Relaxed structures: P-3m1 HfTe2(0001) on R-3c Al2O3(0001)

4 cells of HfTe2(0001) on 3 of Al2O3(0001), with [2-1-10] along [10-10]; the film is strained by +3.8% and +3.8% in the plane and −3.1% along its normal. The learned potential PET-MAD placed the film on the substrate, for up to three pairs of terminations. DFT then relaxed up to 6 Å on each side of the interface, with the rest of the substrate held and the rest of the film rigid, and the same atoms of each slab alone.

The interface (48 Al, 8 Hf, 72 O and 16 Te atoms), relaxed in r2SCAN+rVV10:
144
Lattice="0 8.2256 0 -7.1236 -4.1128 0 0 0 43.2" pbc="T T F"
Al -2.374 -1.37 7.4
Al -4.748 2.742 7.4
Al 0.001 2.742 7.4
O -6.32 -2.845 7.592
O -4.053 -1.332 7.592
O -6.249 0.062 7.592
O -1.5 0.062 7.592
O -3.945 1.268 7.592
O -6.427 2.781 7.592
O -1.678 2.781 7.592
O -3.874 4.175 7.592
O -1.571 5.381 7.592
Al -2.374 1.37 8.475
Al -4.749 5.483 8.475
Al 0 5.483 8.475
Al -4.749 0 8.738
Al 0 0 8.738
Al -2.374 4.112 8.738
O -5.489 -1.463 9.738
O -3.112 0.089 9.739
O -5.646 1.371 9.74
O -0.896 1.371 9.74
O -3.115 2.649 9.738
O -5.486 4.202 9.739
O -0.737 4.202 9.739
O -3.271 5.484 9.74
O -0.74 6.762 9.738
Al -4.749 2.741 10.614
Al 0 2.741 10.614
Al -2.374 6.854 10.614
Al -4.749 -2.742 11.07
Al -2.375 1.371 11.07
Al 0 5.484 11.07
O -6.396 -2.631 11.916
O -3.829 -1.371 11.916
O -6.396 -0.111 11.916
O -1.647 -0.111 11.916
O -4.022 1.482 11.916
O -6.203 2.742 11.916
O -1.454 2.742 11.916
O -4.022 4.001 11.916
O -1.647 5.595 11.916
Al -4.749 0 12.754
Al 0 0 12.754
Al -2.374 4.113 12.754
Al -2.374 -1.371 13.237
Al -4.749 2.742 13.237
Al 0 2.742 13.237
O -5.476 -1.259 14.075
O -3.295 0 14.075
O -5.476 1.26 14.075
O -0.727 1.259 14.075
O -3.102 2.853 14.075
O -5.669 4.113 14.075
O -0.92 4.113 14.075
O -3.102 5.372 14.075
O -0.727 6.966 14.075
Al -4.749 -2.742 14.913
Al -2.374 1.371 14.913
Al 0 5.484 14.913
Al -4.749 0 15.395
Al 0 0 15.395
Al -2.374 4.113 15.395
O -6.203 -2.742 16.234
O -4.022 -1.482 16.234
O -6.396 0.111 16.234
O -1.647 0.111 16.234
O -3.829 1.371 16.234
O -6.396 2.63 16.234
O -1.647 2.631 16.234
O -4.022 4.224 16.234
O -1.454 5.484 16.234
Al -2.374 -1.371 17.072
Al -4.749 2.742 17.072
Al 0 2.742 17.072
Al -4.749 -2.742 17.554
Al -2.374 1.371 17.554
Al 0 5.484 17.554
O -5.669 -1.371 18.392
O -3.102 -0.111 18.392
O -5.476 1.482 18.392
O -0.727 1.482 18.392
O -3.295 2.742 18.392
O -5.476 4.001 18.392
O -0.727 4.001 18.392
O -3.102 5.595 18.392
O -0.92 6.855 18.392
Al -4.747 0.002 19.235
Al -0.003 0 19.236
Al -2.374 4.112 19.234
Al -7.12 -1.37 19.697
Al -4.751 2.745 19.702
Al -2.376 6.852 19.702
O -6.381 -2.834 20.574
O -4.017 -1.28 20.57
O -6.228 0.002 20.581
O -1.471 0 20.558
O -4.014 1.274 20.556
O -6.39 2.834 20.577
O -1.635 2.838 20.559
O -3.85 4.12 20.567
O -1.633 5.39 20.575
Al -2.376 1.37 21.541
Al -4.747 5.484 21.574
Al -0.001 5.488 21.581
Al -4.751 0.009 21.831
Al -2.369 4.117 21.826
Al -0.003 8.217 21.832
O -5.438 -1.402 22.735
O -3.176 0.11 22.692
O -5.613 1.324 22.733
O -0.882 1.305 22.693
O -3.066 2.698 22.681
O -5.56 4.212 22.73
O -0.802 4.206 22.73
O -3.243 5.416 22.73
O -0.715 6.818 22.737
Al -7.121 -1.386 22.918
Al -2.395 -1.363 22.979
Al -4.731 2.754 22.978
Te -7.114 -2.874 25.848
Te -3.569 -0.843 25.849
Te -3.591 3.299 25.845
Te -0.007 5.348 25.845
Hf -4.769 1.245 27.523
Hf -1.178 3.298 27.523
Hf -1.185 7.398 27.525
Hf -4.761 5.35 27.558
Te -5.936 -0.808 29.218
Te -2.38 1.246 29.201
Te -5.942 3.297 29.225
Te -2.373 5.35 29.215
Te -3.567 -0.8 32.479
Te -0.005 1.256 32.479
Te -3.567 3.312 32.479
Te -0.005 5.369 32.479
Hf -4.757 1.246 34.152
Hf -1.195 3.303 34.152
Hf -4.757 5.359 34.152
Hf -1.195 7.415 34.152
Te -5.943 -0.803 35.831
Te -2.381 1.254 35.831
Te -5.943 3.31 35.831
Te -2.381 5.367 35.831

The strained slab of P-3m1 HfTe2(0001) alone (8 Hf and 16 Te atoms), relaxed in r2SCAN+rVV10:
24
Lattice="0 8.2256 0 -7.1236 -4.1128 0 0 0 23.04" pbc="T T F"
Te -3.584 -0.781 6.548
Te -0.023 1.275 6.55
Te -3.584 3.33 6.548
Te -0.022 5.386 6.549
Hf -4.764 1.267 8.23
Hf -1.208 3.328 8.228
Hf -4.764 5.387 8.225
Hf -1.196 7.438 8.228
Te -5.959 -0.784 9.902
Te -2.397 1.273 9.902
Te -5.96 3.331 9.904
Te -2.397 5.388 9.902
Te -3.563 -0.777 13.14
Te -0.001 1.279 13.14
Te -3.563 3.336 13.14
Te -0.001 5.392 13.14
Hf -4.752 1.269 14.813
Hf -1.191 3.326 14.813
Hf -4.752 5.382 14.813
Hf -1.191 7.438 14.813
Te -5.939 -0.78 16.492
Te -2.377 1.277 16.492
Te -5.939 3.333 16.492
Te -2.377 5.39 16.492
